Relaxed structures: Fm-3m Au(111) on Fm-3m PoO2(111)

7 cells of Au(111) on 4 of PoO2(111), with [3-1-2] along [10-1]; the film is strained by +0.0% and +0.0% in the plane and +0.0% along its normal. The learned potential PET-MAD placed the film on the substrate, for up to three pairs of terminations. DFT then relaxed up to 6 Å on each side of the interface, with the rest of the substrate held and the rest of the film rigid, and the same atoms of each slab alone.

The strained slab of Fm-3m Au(111) alone (Au35), relaxed in r2SCAN+rVV10:
35
Lattice="7.6918 0 0 -3.8459 6.6613 0 0 0 23.04" pbc="T T F"
Au 1.11 0.232 6.788
Au 3.857 1.184 6.788
Au -1.088 2.136 6.788
Au 1.659 3.087 6.788
Au 4.406 4.039 6.788
Au -0.539 4.99 6.788
Au 2.209 5.942 6.787
Au 7.141 0.542 9.177
Au 2.197 1.493 9.177
Au 4.944 2.445 9.177
Au -0.001 3.397 9.177
Au 2.746 4.348 9.177
Au -2.199 5.3 9.177
Au 0.548 6.252 9.177
Au 5.485 0.841 11.527
Au 0.54 1.793 11.527
Au 3.287 2.745 11.527
Au -1.657 3.696 11.527
Au 1.09 4.648 11.527
Au 3.837 5.599 11.527
Au -1.108 6.551 11.527
Au 1.095 0.205 13.898
Au 3.842 1.157 13.898
Au -1.103 2.108 13.898
Au 1.645 3.06 13.898
Au 4.392 4.012 13.898
Au -0.553 4.963 13.898
Au 2.194 5.915 13.898
Au 7.139 0.524 16.327
Au 2.195 1.476 16.327
Au 4.942 2.427 16.327
Au -0.003 3.379 16.327
Au 2.744 4.33 16.327
Au -2.201 5.282 16.327
Au 0.546 6.234 16.327
